Relaxed crystal structures

YbPdSb (F-43m), relaxed in r2SCAN+rVV10:
{"group": "F-43m", "cell": {"a": 6.536}, "sites": [["Yb", "4b", 0.5, 0.5, 0.5], ["Pd", "4c", 0.25, 0.25, 0.25], ["Sb", "4a", 0, 0, 0]]}

BaSrPdBi (F-43m), relaxed in r2SCAN+rVV10:
{"group": "F-43m", "cell": {"a": 7.993}, "sites": [["Bi", "4a", 0, 0, 0], ["Pd", "4b", 0.5, 0.5, 0.5], ["Sr", "4c", 0.25, 0.25, 0.25], ["Ba", "4d", 0.75, 0.75, 0.75]]}

PdTlPb (F-43m), relaxed in r2SCAN+rVV10:
{"group": "F-43m", "cell": {"a": 6.634}, "sites": [["Tl", "4b", 0.5, 0.5, 0.5], ["Pd", "4c", 0.25, 0.25, 0.25], ["Pb", "4a", 0, 0, 0]]}

BaSrPdAg (F-43m), relaxed in r2SCAN+rVV10:
{"group": "F-43m", "cell": {"a": 7.707}, "sites": [["Ag", "4a", 0, 0, 0], ["Pd", "4b", 0.5, 0.5, 0.5], ["Sr", "4c", 0.25, 0.25, 0.25], ["Ba", "4d", 0.75, 0.75, 0.75]]}

RbPd2 (Fd-3m), relaxed in r2SCAN+rVV10:
{"group": "Fd-3m", "origin": 2, "cell": {"a": 7.922}, "sites": [["Rb", "8a", 0.125, 0.125, 0.125], ["Pd", "16d", 0.5, 0.5, 0.5]]}

BaSrPdHg (F-43m), relaxed in r2SCAN+rVV10:
{"group": "F-43m", "cell": {"a": 7.799}, "sites": [["Hg", "4a", 0, 0, 0], ["Pd", "4b", 0.5, 0.5, 0.5], ["Sr", "4c", 0.25, 0.25, 0.25], ["Ba", "4d", 0.75, 0.75, 0.75]]}

Li2PdBi (F-43m), relaxed in r2SCAN+rVV10:
{"group": "F-43m", "cell": {"a": 6.489}, "sites": [["Li", "4a", 0, 0, 0], ["Li", "4c", 0.25, 0.25, 0.25], ["Pd", "4b", 0.5, 0.5, 0.5], ["Bi", "4d", 0.75, 0.75, 0.75]]}
